Relaxed structures from a DFT study of these cases:
- a 2-atom Au cluster on monolayer WSe2
- a single Au adatom on monolayer WSe2
- a 3-atom Au cluster on monolayer WSe2
- a 4-atom Au cluster on monolayer WSe2
- a 5-atom Au cluster on monolayer WSe2
- a 6-atom Au cluster on monolayer WSe2

They can include metastable forms and reference structures, such as a clean host or a free molecule. Learned potentials proposed many of the starting structures, and made any amorphous part.

A slab (AuSe32W16, net moment 1 μB), relaxed in r2SCAN+rVV10:
49
Lattice="13.1976 0 0 6.5988 11.4295 0 0 0 21.8" pbc="T T F"
Se 1.652 0.952 2
Se 4.949 0.953 2.002
Se 8.247 0.952 2
Se 11.548 0.952 2.006
Se 3.299 3.809 2.004
Se 6.599 3.809 2.003
Se 9.896 3.813 1.996
Se 13.2 3.813 1.996
Se 4.949 6.669 2.004
Se 8.246 6.667 1.997
Se 11.548 6.668 1.998
Se 14.849 6.666 1.997
Se 6.598 9.521 1.998
Se 9.898 9.527 1.999
Se 13.197 9.527 1.999
Se 16.498 9.521 1.998
W 3.3 0.001 3.666
W 6.599 0.001 3.666
W 4.949 2.856 3.667
W 8.252 2.856 3.666
W 11.548 2.873 3.658
W 14.844 2.856 3.667
W 6.601 5.716 3.666
W 9.896 5.718 3.662
W 13.2 5.717 3.663
W 16.495 5.716 3.666
W 8.249 8.569 3.661
W 11.548 8.573 3.662
W 14.846 8.569 3.661
W 18.146 8.575 3.67
W 6.607 11.422 3.664
W 16.49 11.422 3.664
Se 11.548 0.943 5.304
Se 1.651 0.951 5.335
Se 4.949 0.952 5.333
Se 8.248 0.951 5.335
Se 3.298 3.809 5.331
Se 6.6 3.809 5.33
Se 9.897 3.816 5.33
Se 13.198 3.815 5.331
Se 4.949 6.666 5.332
Se 8.249 6.668 5.33
Se 11.548 6.669 5.327
Se 14.847 6.668 5.33
Se 6.603 9.522 5.335
Se 9.898 9.523 5.328
Se 13.197 9.523 5.328
Se 16.492 9.522 5.335
Au 11.533 0.012 7.626

A slab (AuSe32W16, net moment 1 μB), relaxed in r2SCAN+rVV10:
49
Lattice="13.1976 0 0 6.5988 11.4295 0 0 0 21.8" pbc="T T F"
Se 1.647 0.951 1.995
Se 4.952 0.951 1.995
Se 8.249 0.952 2.002
Se 11.547 0.952 2.003
Se 3.3 3.809 1.996
Se 6.601 3.808 1.995
Se 9.898 3.811 2.003
Se 13.198 3.807 1.994
Se 4.949 6.67 1.995
Se 8.249 6.669 2
Se 11.547 6.667 2.004
Se 14.85 6.668 1.994
Se 6.601 9.523 2.006
Se 9.896 9.523 2
Se 13.196 9.524 2.003
Se 16.496 9.525 2.003
W 0.002 0.001 3.667
W 3.298 0.005 3.657
W 6.598 -0.001 3.666
W 9.898 0 3.668
W 1.649 2.855 3.66
W 4.951 2.856 3.66
W 8.249 2.858 3.666
W 11.549 2.86 3.666
W 3.302 5.716 3.66
W 6.594 5.713 3.657
W 9.893 5.716 3.669
W 13.21 5.708 3.656
W 4.95 8.57 3.667
W 8.252 8.57 3.673
W 11.544 8.576 3.669
W 14.845 8.57 3.667
Se 1.652 0.954 5.329
Se 4.947 0.954 5.327
Se 8.247 0.953 5.332
Se 11.549 0.954 5.331
Se 3.301 3.809 5.323
Se 6.596 3.811 5.327
Se 9.898 3.81 5.335
Se 13.202 3.808 5.328
Se 4.949 6.665 5.329
Se 8.246 6.665 5.337
Se 11.539 6.672 5.326
Se 14.851 6.664 5.328
Se 6.598 9.525 5.334
Se 9.899 9.528 5.336
Se 13.197 9.525 5.335
Se 16.496 9.523 5.331
Au 10.289 7.385 7.499

A slab (AuSe32W16, net moment 1 μB), relaxed in PBEsol:
49
Lattice="13.0828 0 0 6.5414 11.33 0 0 0 21.6103" pbc="T T F"
Se 3.271 3.777 1.95
Se 1.631 0.943 1.951
Se 4.91 0.943 1.951
Se 8.176 0.945 1.963
Se 11.448 0.944 1.963
Se 6.544 3.774 1.952
Se 9.811 3.782 1.965
Se 13.08 3.775 1.952
Se 4.905 6.613 1.951
Se 8.181 6.611 1.968
Se 11.444 6.611 1.965
Se 14.718 6.612 1.952
Se 6.546 9.439 1.966
Se 9.813 9.436 1.968
Se 13.078 9.44 1.964
Se 16.354 9.441 1.963
W 0.003 -0.001 3.635
W 3.271 0.011 3.621
W 6.539 -0.001 3.634
W 9.812 0 3.634
W 1.635 2.832 3.623
W 4.907 2.832 3.623
W 8.176 2.835 3.635
W 11.447 2.835 3.633
W 3.271 5.666 3.623
W 6.531 5.659 3.621
W 9.814 5.668 3.647
W 13.09 5.661 3.622
W 4.908 8.495 3.635
W 8.179 8.496 3.647
W 11.446 8.494 3.646
W 14.716 8.496 3.633
Se 1.638 0.95 5.301
Se 4.903 0.949 5.301
Se 8.176 0.945 5.306
Se 11.448 0.945 5.305
Se 3.271 3.776 5.294
Se 6.535 3.776 5.301
Se 9.812 3.773 5.313
Se 13.087 3.776 5.301
Se 4.903 6.604 5.301
Se 8.178 6.61 5.321
Se 11.447 6.609 5.322
Se 14.721 6.606 5.3
Se 6.538 9.443 5.314
Se 9.812 9.44 5.319
Se 13.087 9.443 5.312
Se 16.353 9.44 5.305
Au 9.804 7.555 7.358

A slab (AuSe32W16, net moment 1 μB), relaxed in rev-vdW-DF2:
49
Lattice="13.2181 0 0 6.609 11.4472 0 0 0 21.8338" pbc="T T F"
Se 1.649 0.953 1.983
Se 4.96 0.953 1.984
Se 8.262 0.953 1.993
Se 11.565 0.954 1.993
Se 3.305 3.815 1.983
Se 6.611 3.813 1.984
Se 9.913 3.82 1.993
Se 13.217 3.813 1.983
Se 4.956 6.681 1.983
Se 8.264 6.68 1.99
Se 11.563 6.679 1.994
Se 14.872 6.68 1.983
Se 6.613 9.537 1.994
Se 9.913 9.536 1.99
Se 13.214 9.538 1.993
Se 16.522 9.54 1.993
W 0.002 0 3.672
W 3.304 0.005 3.661
W 9.913 0 3.674
W 1.652 2.861 3.664
W 4.958 2.861 3.665
W 8.262 2.864 3.672
W 11.566 2.865 3.672
W 3.305 5.724 3.664
W 6.604 5.721 3.661
W 9.911 5.727 3.679
W 13.227 5.718 3.66
W 4.958 8.584 3.672
W 8.265 8.583 3.68
W 11.562 8.586 3.679
W 14.868 8.584 3.672
W 13.216 11.446 3.672
Se 1.655 0.956 5.348
Se 4.954 0.955 5.349
Se 3.305 3.815 5.344
Se 6.606 3.817 5.348
Se 13.222 3.815 5.349
Se 4.956 6.674 5.348
Se 14.873 6.674 5.349
Se 8.259 0.955 5.353
Se 11.567 0.955 5.353
Se 9.913 3.814 5.358
Se 8.26 6.677 5.36
Se 11.561 6.68 5.356
Se 6.608 9.54 5.357
Se 9.914 9.54 5.36
Se 13.219 9.541 5.358
Se 16.522 9.537 5.353
Au 10.129 7.509 7.542

A slab (Au2Se32W16), relaxed in r2SCAN+rVV10:
50
Lattice="13.1976 0 0 6.5988 11.4295 0 0 0 21.8" pbc="T T F"
Se 1.648 0.955 1.985
Se 4.955 0.959 1.976
Se 8.243 0.959 1.976
Se 11.55 0.955 1.986
Se 3.3 3.82 1.998
Se 6.599 3.823 2
Se 9.898 3.82 1.998
Se 13.198 3.812 2.013
Se 4.949 6.675 2.018
Se 8.249 6.675 2.018
Se 11.552 6.659 2.01
Se 14.843 6.659 2.01
Se 6.599 9.527 2.028
Se 9.896 9.505 1.992
Se 13.197 9.514 1.993
Se 16.5 9.505 1.992
W 6.599 0.001 3.645
W 9.912 11.42 3.631
W 16.483 11.42 3.631
W 13.198 0.015 3.67
W 1.658 2.856 3.661
W 4.948 2.858 3.656
W 8.249 2.858 3.656
W 11.539 2.856 3.662
W 6.599 5.72 3.678
W 9.899 5.715 3.676
W 13.198 5.714 3.681
W 16.496 5.715 3.676
W 8.257 8.577 3.685
W 11.55 8.569 3.665
W 14.845 8.569 3.664
W 18.139 8.578 3.685
Se 4.951 0.947 5.31
Se 8.247 0.947 5.31
Se 1.689 0.951 5.299
Se 11.509 0.95 5.299
Se 3.304 3.803 5.333
Se 6.599 3.801 5.326
Se 9.894 3.803 5.333
Se 4.947 6.668 5.345
Se 8.251 6.668 5.345
Se 11.548 6.671 5.341
Se 14.847 6.671 5.341
Se 9.913 9.537 5.331
Se 13.198 9.532 5.321
Se 16.482 9.536 5.331
Se 13.198 3.778 5.358
Se 6.599 9.546 5.368
Au 13.198 2.112 7.629
Au 6.599 11.004 7.651

A slab (Au2Se32W16), relaxed in r2SCAN+rVV10:
50
Lattice="13.1976 0 0 6.5988 11.4295 0 0 0 21.8" pbc="T T F"
Se 1.656 0.959 1.994
Se 4.95 0.953 2.005
Se 8.248 0.953 2.005
Se 11.542 0.959 1.995
Se 3.3 3.809 2.003
Se 6.599 3.809 2.005
Se 9.898 3.809 2.002
Se 13.198 3.81 2.003
Se 4.947 6.659 1.994
Se 8.251 6.658 1.991
Se 11.549 6.667 2.002
Se 14.848 6.667 2.003
Se 6.597 9.526 2.013
Se 9.907 9.527 1.991
Se 13.198 9.525 2.002
Se 16.488 9.526 1.995
W 13.199 0.029 3.657
W 1.652 2.856 3.667
W 4.948 2.858 3.669
W 8.25 2.858 3.668
W 11.546 2.857 3.667
W 3.302 5.713 3.667
W 6.6 5.719 3.666
W 9.896 5.714 3.665
W 13.198 5.715 3.667
W 8.273 8.558 3.652
W 11.547 8.575 3.665
W 14.847 8.574 3.667
W 18.122 8.557 3.658
W 9.895 11.426 3.666
W 13.198 11.428 3.669
W 16.5 11.428 3.666
Se 1.651 0.954 5.335
Se 4.947 0.951 5.332
Se 8.25 0.952 5.332
Se 11.548 0.955 5.334
Se 3.299 3.81 5.334
Se 6.599 3.813 5.332
Se 9.898 3.812 5.333
Se 13.198 3.81 5.332
Se 4.948 6.666 5.335
Se 8.251 6.67 5.334
Se 11.547 6.668 5.33
Se 14.847 6.667 5.332
Se 6.601 9.524 5.265
Se 9.897 9.521 5.334
Se 13.196 9.524 5.333
Se 16.494 9.524 5.334
Au 6.916 9.356 7.638
Au 7.418 9.088 10.051

A slab (Au2Se32W16), relaxed in r2SCAN+rVV10:
50
Lattice="13.1976 0 0 6.5988 11.4295 0 0 0 21.8" pbc="T T F"
Se 1.641 0.959 1.992
Se 4.957 0.959 1.992
Se 8.249 0.953 2.005
Se 11.548 0.953 2.005
Se 3.3 3.81 2.003
Se 6.6 3.809 2.003
Se 9.898 3.81 2.005
Se 13.197 3.81 2.002
Se 4.949 6.667 2.003
Se 8.247 6.657 1.992
Se 11.55 6.657 1.992
Se 14.847 6.667 2.003
Se 6.589 9.529 1.992
Se 9.898 9.524 2.009
Se 13.208 9.528 1.992
Se 16.497 9.525 2.002
W 3.299 0.028 3.652
W 9.898 -0.001 3.669
W 1.647 2.856 3.667
W 4.951 2.856 3.667
W 8.247 2.858 3.67
W 11.549 2.858 3.669
W 3.299 5.715 3.668
W 6.601 5.713 3.667
W 9.898 5.719 3.668
W 13.195 5.714 3.667
W 8.224 8.558 3.653
W 11.572 8.558 3.653
W 14.847 8.575 3.667
W 18.147 8.575 3.667
W 6.602 11.428 3.668
W 13.194 11.427 3.667
Se 1.653 0.953 5.334
Se 4.946 0.952 5.334
Se 8.247 0.951 5.334
Se 11.549 0.952 5.333
Se 3.299 3.809 5.332
Se 6.597 3.81 5.335
Se 9.899 3.812 5.334
Se 13.198 3.81 5.334
Se 4.949 6.668 5.332
Se 8.247 6.67 5.335
Se 11.55 6.67 5.335
Se 14.847 6.668 5.332
Se 6.6 9.522 5.335
Se 9.898 9.525 5.262
Se 13.197 9.522 5.335
Se 16.497 9.524 5.334
Au 9.897 9.536 7.659
Au 9.897 9.556 10.137

A slab (Au2Se32W16), relaxed in PBEsol:
50
Lattice="13.0828 0 0 6.5414 11.33 0 0 0 21.6103" pbc="T T F"
Se 4.912 0.952 1.933
Se 8.17 0.952 1.933
Se 1.63 0.947 1.95
Se 11.453 0.947 1.95
Se 3.269 3.787 1.957
Se 6.541 3.791 1.959
Se 9.813 3.787 1.957
Se 13.083 3.776 1.974
Se 4.906 6.617 1.977
Se 8.177 6.617 1.977
Se 11.45 6.601 1.968
Se 14.716 6.601 1.968
Se 6.541 9.448 1.992
Se 9.81 9.42 1.95
Se 13.083 9.43 1.951
Se 16.355 9.42 1.95
W 6.541 0 3.609
W 13.083 0.018 3.646
W 1.645 2.831 3.632
W 4.905 2.833 3.622
W 8.178 2.833 3.622
W 11.438 2.831 3.632
W 6.541 5.67 3.646
W 9.813 5.665 3.644
W 13.083 5.665 3.646
W 16.352 5.665 3.644
W 11.45 8.494 3.632
W 14.716 8.494 3.632
W 9.826 11.319 3.596
W 16.339 11.319 3.596
W 8.188 8.504 3.653
W 17.978 8.504 3.653
Se 1.677 0.942 5.286
Se 4.907 0.937 5.283
Se 8.175 0.937 5.283
Se 11.405 0.942 5.286
Se 13.083 3.744 5.337
Se 3.278 3.771 5.308
Se 6.541 3.767 5.3
Se 9.805 3.77 5.308
Se 4.903 6.609 5.32
Se 8.18 6.609 5.32
Se 11.449 6.612 5.316
Se 14.716 6.612 5.316
Se 6.541 9.459 5.346
Se 9.829 9.455 5.307
Se 13.083 9.451 5.296
Se 16.336 9.455 5.307
Au 13.083 2.099 7.506
Au 6.541 10.878 7.531

A slab (Au2Se32W16), relaxed in rev-vdW-DF2:
50
Lattice="13.2181 0 0 6.609 11.4472 0 0 0 21.8338" pbc="T T F"
Se 1.651 0.956 1.976
Se 4.962 0.961 1.966
Se 8.256 0.961 1.966
Se 11.568 0.956 1.976
Se 3.305 3.825 1.987
Se 6.609 3.829 1.99
Se 9.913 3.825 1.987
Se 13.218 3.818 2.001
Se 4.957 6.685 2.006
Se 8.261 6.685 2.006
Se 11.57 6.67 1.998
Se 14.867 6.67 1.998
Se 6.609 9.542 2.018
Se 9.912 9.521 1.981
Se 13.218 9.53 1.982
Se 16.524 9.521 1.981
W 9.927 11.437 3.638
W 16.509 11.437 3.638
W 6.609 0.001 3.651
W 13.218 0.015 3.677
W 1.661 2.86 3.667
W 4.956 2.863 3.662
W 8.262 2.863 3.662
W 11.557 2.86 3.667
W 6.609 5.729 3.683
W 9.915 5.723 3.681
W 13.218 5.723 3.686
W 16.521 5.723 3.681
W 8.271 8.591 3.69
W 11.568 8.582 3.67
W 14.869 8.582 3.67
W 18.165 8.591 3.689
Se 4.958 0.948 5.333
Se 8.26 0.948 5.333
Se 1.689 0.953 5.324
Se 11.529 0.953 5.324
Se 6.609 3.808 5.348
Se 13.218 9.547 5.343
Se 3.309 3.809 5.355
Se 9.909 3.809 5.355
Se 13.218 3.783 5.379
Se 4.954 6.678 5.366
Se 8.264 6.678 5.366
Se 11.567 6.68 5.363
Se 14.87 6.68 5.362
Se 6.609 9.56 5.387
Se 9.929 9.55 5.354
Se 16.507 9.55 5.354
Au 13.218 2.108 7.679
Au 6.609 10.984 7.7

A slab (Au2Se32W16), relaxed in PBEsol:
50
Lattice="13.0828 0 0 6.5414 11.33 0 0 0 21.6103" pbc="T T F"
Se 1.629 0.95 1.954
Se 4.912 0.95 1.954
Se 8.177 0.944 1.964
Se 11.448 0.944 1.964
Se 3.271 3.776 1.962
Se 6.542 3.776 1.961
Se 9.812 3.777 1.964
Se 13.082 3.776 1.961
Se 4.906 6.609 1.962
Se 8.175 6.601 1.954
Se 11.449 6.601 1.954
Se 14.718 6.609 1.962
Se 6.533 9.444 1.954
Se 9.812 9.442 1.977
Se 13.091 9.444 1.954
Se 16.354 9.442 1.961
W 3.271 0.028 3.626
W 1.634 2.832 3.634
W 4.908 2.832 3.634
W 8.175 2.833 3.636
W 11.449 2.833 3.635
W 3.271 5.665 3.634
W 6.543 5.664 3.634
W 9.812 5.669 3.635
W 13.081 5.664 3.634
W 4.906 8.499 3.634
W 8.152 8.483 3.627
W 11.472 8.483 3.627
W 14.718 8.499 3.634
W 6.545 11.328 3.635
W 13.079 11.328 3.635
W 16.353 11.329 3.635
Se 9.812 9.442 5.246
Se 1.636 0.947 5.311
Se 4.906 0.947 5.311
Se 8.176 0.943 5.308
Se 11.448 0.944 5.308
Se 3.271 3.777 5.306
Se 6.541 3.777 5.309
Se 9.812 3.778 5.308
Se 13.083 3.777 5.309
Se 4.906 6.609 5.307
Se 8.174 6.608 5.311
Se 11.45 6.608 5.311
Se 14.718 6.609 5.307
Se 6.539 9.44 5.311
Se 13.085 9.44 5.311
Se 16.354 9.441 5.309
Au 9.811 9.453 7.63
Au 9.811 9.47 10.109

A slab (Au2Se32W16), relaxed in rev-vdW-DF2:
50
Lattice="13.2181 0 0 6.609 11.4472 0 0 0 21.8338" pbc="T T F"
Se 1.646 0.96 1.983
Se 4.963 0.96 1.983
Se 8.262 0.954 1.994
Se 11.566 0.954 1.994
Se 3.305 3.816 1.992
Se 6.61 3.815 1.991
Se 9.914 3.815 1.994
Se 13.218 3.815 1.991
Se 4.957 6.677 1.992
Se 8.259 6.669 1.983
Se 11.568 6.669 1.983
Se 14.871 6.677 1.992
Se 6.601 9.542 1.983
Se 9.914 9.539 2.005
Se 13.227 9.542 1.983
Se 16.523 9.54 1.991
W 3.305 0.029 3.663
W 4.959 2.861 3.672
W 8.26 2.862 3.674
W 11.567 2.862 3.674
W 14.868 2.861 3.672
W 3.304 5.723 3.672
W 6.611 5.722 3.672
W 9.914 5.728 3.672
W 13.216 5.722 3.672
W 8.236 8.571 3.663
W 11.591 8.571 3.663
W 14.871 8.588 3.672
W 18.175 8.588 3.672
W 6.613 11.445 3.672
W 13.215 11.445 3.672
W 16.523 11.446 3.674
Se 9.914 9.539 5.287
Se 1.653 0.957 5.356
Se 4.957 0.957 5.356
Se 8.259 0.953 5.354
Se 11.568 0.953 5.354
Se 3.304 3.815 5.353
Se 6.608 3.816 5.355
Se 9.914 3.818 5.354
Se 13.219 3.816 5.355
Se 4.957 6.678 5.353
Se 8.259 6.676 5.357
Se 11.568 6.676 5.357
Se 14.87 6.678 5.353
Se 6.607 9.538 5.357
Se 13.221 9.538 5.357
Se 16.523 9.539 5.355
Au 9.913 9.55 7.711
Au 9.913 9.567 10.219

A slab (Au3Se32W16, net moment 1 μB), relaxed in r2SCAN+rVV10:
51
Lattice="13.1976 0 0 6.5988 11.4295 0 0 0 21.8" pbc="T T F"
Se 1.651 0.949 2
Se 4.956 0.951 2.014
Se 8.251 0.955 2.019
Se 11.545 0.955 2.009
Se 3.302 3.807 1.996
Se 6.599 3.791 2.004
Se 9.898 3.805 2.01
Se 13.189 3.804 1.999
Se 4.946 6.666 1.975
Se 8.264 6.671 1.984
Se 11.545 6.672 2
Se 14.847 6.671 1.995
Se 6.609 9.536 1.984
Se 9.906 9.527 2.003
Se 13.198 9.531 2.015
Se 16.482 9.533 2.004
W 6.606 5.715 3.632
W 4.953 8.578 3.632
W 3.298 0.001 3.669
W 6.602 0.002 3.686
W 9.898 0.004 3.678
W 4.939 2.859 3.674
W 8.252 2.856 3.68
W 11.547 2.857 3.675
W 14.844 2.856 3.658
W 3.298 5.714 3.657
W 9.897 5.716 3.666
W 13.195 5.713 3.656
W 8.246 8.571 3.655
W 11.548 8.571 3.671
W 14.843 8.562 3.673
W 6.599 11.428 3.666
Se 1.649 0.956 5.329
Se 4.942 0.954 5.342
Se 8.253 0.954 5.349
Se 11.556 0.952 5.338
Se 3.289 3.815 5.332
Se 6.579 3.837 5.329
Se 9.902 3.817 5.338
Se 13.204 3.814 5.327
Se 4.963 6.675 5.287
Se 8.239 6.668 5.32
Se 11.551 6.663 5.329
Se 14.846 6.655 5.331
Se 6.595 9.516 5.32
Se 9.892 9.522 5.328
Se 13.197 9.518 5.342
Se 16.51 9.495 5.328
Au 5.667 4.742 7.535
Au 16.836 8.257 7.534
Au 4.397 6.352 9.068

A slab (Au3Se32W16, net moment 1 μB), relaxed in r2SCAN+rVV10:
51
Lattice="13.1976 0 0 6.5988 11.4295 0 0 0 21.8" pbc="T T F"
Se 1.652 0.956 1.997
Se 4.95 0.956 2.005
Se 8.246 0.951 2.003
Se 11.546 0.953 1.998
Se 3.296 3.808 2.004
Se 6.598 3.805 1.996
Se 9.898 3.808 1.998
Se 13.198 3.81 2.002
Se 4.942 6.663 2.002
Se 8.251 6.663 1.986
Se 11.552 6.667 1.997
Se 14.844 6.665 2.004
Se 6.597 9.528 1.986
Se 9.904 9.528 2.011
Se 13.202 9.523 2.005
Se 16.492 9.526 1.995
W 0.002 0.002 3.659
W 3.298 0.016 3.669
W 6.598 -0.001 3.671
W 4.95 2.862 3.67
W 8.247 2.858 3.665
W 11.548 2.857 3.665
W 14.844 2.855 3.669
W 6.607 5.712 3.654
W 9.9 5.716 3.659
W 13.194 5.713 3.669
W 16.485 5.707 3.669
W 8.238 8.566 3.654
W 11.561 8.563 3.669
W 14.852 8.571 3.67
W 18.148 8.58 3.654
W 16.497 11.428 3.665
Se 1.643 0.952 5.337
Se 4.952 0.959 5.338
Se 8.25 0.953 5.332
Se 11.549 0.951 5.328
Se 3.296 3.805 5.338
Se 6.602 3.817 5.333
Se 9.897 3.811 5.329
Se 13.194 3.808 5.333
Se 4.961 6.674 5.309
Se 8.25 6.663 5.328
Se 11.545 6.661 5.337
Se 14.841 6.667 5.338
Se 6.596 9.528 5.327
Se 9.895 9.523 5.307
Se 13.205 9.524 5.338
Se 16.505 9.524 5.332
Au 5.829 7.185 7.589
Au 9.059 9.052 7.596
Au 7.438 8.127 9.329

A slab (Au3Se32W16, net moment 1 μB), relaxed in r2SCAN+rVV10:
51
Lattice="13.1976 0 0 6.5988 11.4295 0 0 0 21.8" pbc="T T F"
Se 4.948 0.949 1.995
Se 8.251 0.936 2.002
Se 11.546 0.947 2.007
Se 1.646 0.95 1.999
Se 3.296 3.81 1.995
Se 6.599 3.81 1.974
Se 9.91 3.813 1.983
Se 13.198 3.812 2.001
Se 4.936 6.678 2.002
Se 8.257 6.676 1.983
Se 11.554 6.67 2.002
Se 14.846 6.672 2.011
Se 6.593 9.525 2.007
Se 9.9 9.523 2.001
Se 13.201 9.521 2.011
Se 16.5 9.526 2.017
W 8.256 2.857 3.634
W 6.603 5.721 3.634
W 0.002 0.001 3.671
W 3.297 -0.001 3.662
W 6.59 0.001 3.67
W 1.648 2.856 3.662
W 4.95 2.858 3.656
W 11.547 2.858 3.664
W 3.296 5.706 3.67
W 9.896 5.714 3.655
W 13.198 5.714 3.671
W 8.249 8.57 3.664
W 11.547 8.572 3.671
W 14.85 8.574 3.682
W 18.147 8.578 3.68
W 16.502 11.427 3.68
Se 1.653 0.954 5.331
Se 4.942 0.958 5.333
Se 8.227 0.975 5.329
Se 11.554 0.96 5.338
Se 3.301 3.8 5.333
Se 6.612 3.818 5.291
Se 9.89 3.81 5.321
Se 13.197 3.807 5.332
Se 4.958 6.637 5.329
Se 8.245 6.66 5.321
Se 11.541 6.663 5.33
Se 14.847 6.661 5.341
Se 6.608 9.527 5.338
Se 9.896 9.525 5.332
Se 13.193 9.527 5.341
Se 16.498 9.525 5.35
Au 7.347 1.876 7.54
Au 5.298 5.425 7.54
Au 6.086 3.514 9.053

A slab (Au3Se32W16, net moment 1 μB), relaxed in PBEsol:
51
Lattice="13.0828 0 0 6.5414 11.33 0 0 0 21.6103" pbc="T T F"
Se 8.179 6.606 1.947
Se 6.54 9.445 1.946
Se 1.638 0.947 1.958
Se 4.906 0.948 1.965
Se 8.173 0.942 1.962
Se 11.446 0.944 1.958
Se 3.268 3.776 1.963
Se 6.54 3.772 1.956
Se 9.812 3.775 1.958
Se 13.083 3.777 1.961
Se 4.899 6.605 1.964
Se 11.451 6.61 1.958
Se 14.716 6.607 1.963
Se 9.818 9.445 1.973
Se 13.086 9.44 1.965
Se 16.349 9.443 1.955
W 0.002 0 3.628
W 3.268 0.015 3.639
W 6.54 -0.001 3.638
W 4.907 2.837 3.637
W 8.175 2.832 3.632
W 11.447 2.832 3.631
W 14.715 2.831 3.636
W 6.55 5.663 3.622
W 9.813 5.667 3.628
W 13.08 5.663 3.636
W 16.342 5.658 3.639
W 8.164 8.49 3.624
W 11.46 8.488 3.639
W 14.723 8.496 3.637
W 17.991 8.506 3.622
W 16.353 11.329 3.632
Se 1.627 0.945 5.313
Se 8.179 0.945 5.307
Se 11.448 0.943 5.303
Se 4.91 0.951 5.313
Se 3.267 3.771 5.313
Se 6.546 3.783 5.307
Se 9.811 3.778 5.303
Se 13.078 3.774 5.309
Se 4.922 6.618 5.287
Se 8.177 6.607 5.31
Se 11.444 6.601 5.313
Se 14.711 6.609 5.313
Se 6.54 9.443 5.31
Se 9.807 9.439 5.284
Se 13.091 9.441 5.313
Se 16.362 9.442 5.307
Au 5.805 7.136 7.535
Au 8.962 8.961 7.545
Au 7.379 8.052 9.316

A slab (Au3Se32W16, net moment 1 μB), relaxed in rev-vdW-DF2:
51
Lattice="13.2181 0 0 6.609 11.4472 0 0 0 21.8338" pbc="T T F"
Se 1.654 0.958 1.986
Se 4.958 0.958 1.994
Se 8.259 0.952 1.993
Se 11.564 0.954 1.988
Se 3.301 3.813 1.992
Se 6.609 3.811 1.986
Se 9.913 3.814 1.989
Se 13.218 3.816 1.991
Se 4.95 6.674 1.991
Se 8.264 6.674 1.977
Se 11.57 6.677 1.986
Se 14.867 6.676 1.992
Se 6.608 9.543 1.977
Se 9.919 9.542 2.001
Se 13.223 9.538 1.994
Se 16.519 9.541 1.986
W 0.002 0.001 3.665
W 3.303 0.017 3.674
W 6.607 -0.001 3.676
W 4.958 2.867 3.675
W 8.26 2.862 3.671
W 11.565 2.861 3.67
W 14.867 2.86 3.674
W 6.617 5.721 3.66
W 9.915 5.725 3.666
W 13.215 5.721 3.674
W 16.509 5.716 3.673
W 8.25 8.579 3.662
W 11.579 8.575 3.674
W 14.875 8.584 3.675
W 18.176 8.594 3.66
W 16.522 11.446 3.671
Se 4.968 6.684 5.33
Se 9.91 9.537 5.328
Se 1.645 0.954 5.358
Se 4.96 0.961 5.359
Se 8.263 0.955 5.354
Se 11.567 0.952 5.351
Se 3.301 3.811 5.359
Se 6.613 3.822 5.354
Se 9.913 3.817 5.351
Se 13.214 3.813 5.355
Se 8.262 6.675 5.352
Se 11.563 6.671 5.358
Se 14.865 6.676 5.359
Se 6.607 9.542 5.352
Se 13.225 9.538 5.359
Se 16.53 9.539 5.354
Au 5.824 7.186 7.644
Au 9.094 9.076 7.654
Au 7.454 8.137 9.405

A slab (Au4Se32W16), relaxed in r2SCAN+rVV10:
52
Lattice="13.1976 0 0 6.5988 11.4295 0 0 0 21.8" pbc="T T F"
Se 8.248 0.946 1.992
Se 1.652 0.95 1.993
Se 4.949 0.954 2.001
Se 11.548 0.952 1.995
Se 3.298 3.809 1.988
Se 6.598 3.816 2.025
Se 9.902 3.814 1.991
Se 13.197 3.813 1.993
Se 4.955 6.663 2.026
Se 8.242 6.664 2.003
Se 11.547 6.668 2.002
Se 14.849 6.666 2.001
Se 6.605 9.526 1.991
Se 9.898 9.523 2.001
Se 13.197 9.524 2.005
Se 16.491 9.527 1.991
W 0.002 0 3.658
W 3.299 0.001 3.664
W 6.6 0.003 3.667
W 8.271 2.843 3.656
W 1.648 2.857 3.653
W 4.928 2.854 3.668
W 11.549 2.859 3.658
W 6.616 5.724 3.696
W 9.896 5.715 3.665
W 13.198 5.714 3.664
W 16.483 5.698 3.668
W 8.248 8.57 3.664
W 11.546 8.571 3.667
W 14.851 8.572 3.667
W 18.145 8.6 3.656
W 16.494 11.428 3.66
Se 8.254 0.948 5.331
Se 1.646 0.955 5.325
Se 4.944 0.952 5.336
Se 11.55 0.954 5.322
Se 3.281 3.799 5.333
Se 6.618 3.771 5.319
Se 9.904 3.806 5.332
Se 13.198 3.806 5.325
Se 4.926 6.704 5.318
Se 8.268 6.678 5.343
Se 11.549 6.665 5.331
Se 14.844 6.663 5.337
Se 6.599 9.532 5.331
Se 9.896 9.526 5.332
Se 13.198 9.525 5.331
Se 16.496 9.532 5.331
Au 5.125 6.394 7.845
Au 6.442 4.083 7.851
Au 3.842 4.132 8.446
Au 7.718 6.342 8.461

A slab (Au4Se32W16), relaxed in r2SCAN+rVV10:
52
Lattice="13.1976 0 0 6.5988 11.4295 0 0 0 21.8" pbc="T T F"
Se 1.652 0.943 1.992
Se 11.543 0.943 1.995
Se 4.95 0.953 2.005
Se 8.247 0.952 2.004
Se 3.308 3.812 1.988
Se 6.599 3.807 2
Se 9.888 3.811 1.995
Se 13.194 3.808 2.015
Se 4.951 6.668 2.015
Se 8.252 6.667 2.002
Se 11.541 6.674 1.992
Se 14.854 6.673 1.988
Se 6.601 9.528 2.002
Se 9.898 9.524 2.003
Se 13.198 9.524 2.005
Se 16.495 9.527 2
W 6.599 0 3.669
W 13.198 0.005 3.666
W 1.677 2.843 3.651
W 11.518 2.84 3.659
W 4.947 2.863 3.667
W 8.246 2.858 3.668
W 6.612 5.706 3.666
W 9.903 5.713 3.666
W 13.199 5.746 3.651
W 16.485 5.708 3.667
W 8.248 8.572 3.668
W 11.546 8.57 3.667
W 14.851 8.567 3.667
W 18.145 8.588 3.666
W 9.895 11.428 3.667
W 16.496 11.427 3.668
Se 11.545 0.949 5.335
Se 1.653 0.955 5.332
Se 4.947 0.954 5.332
Se 8.248 0.952 5.334
Se 3.299 3.807 5.34
Se 6.598 3.808 5.338
Se 9.894 3.809 5.335
Se 13.197 3.81 5.262
Se 4.956 6.671 5.315
Se 8.255 6.666 5.334
Se 11.552 6.668 5.332
Se 14.845 6.668 5.34
Se 6.601 9.53 5.334
Se 9.899 9.525 5.333
Se 13.198 9.522 5.332
Se 16.494 9.525 5.338
Au 13.437 3.948 7.639
Au 4.027 6.135 7.607
Au 15.438 5.103 9.044
Au 13.393 3.922 10.197
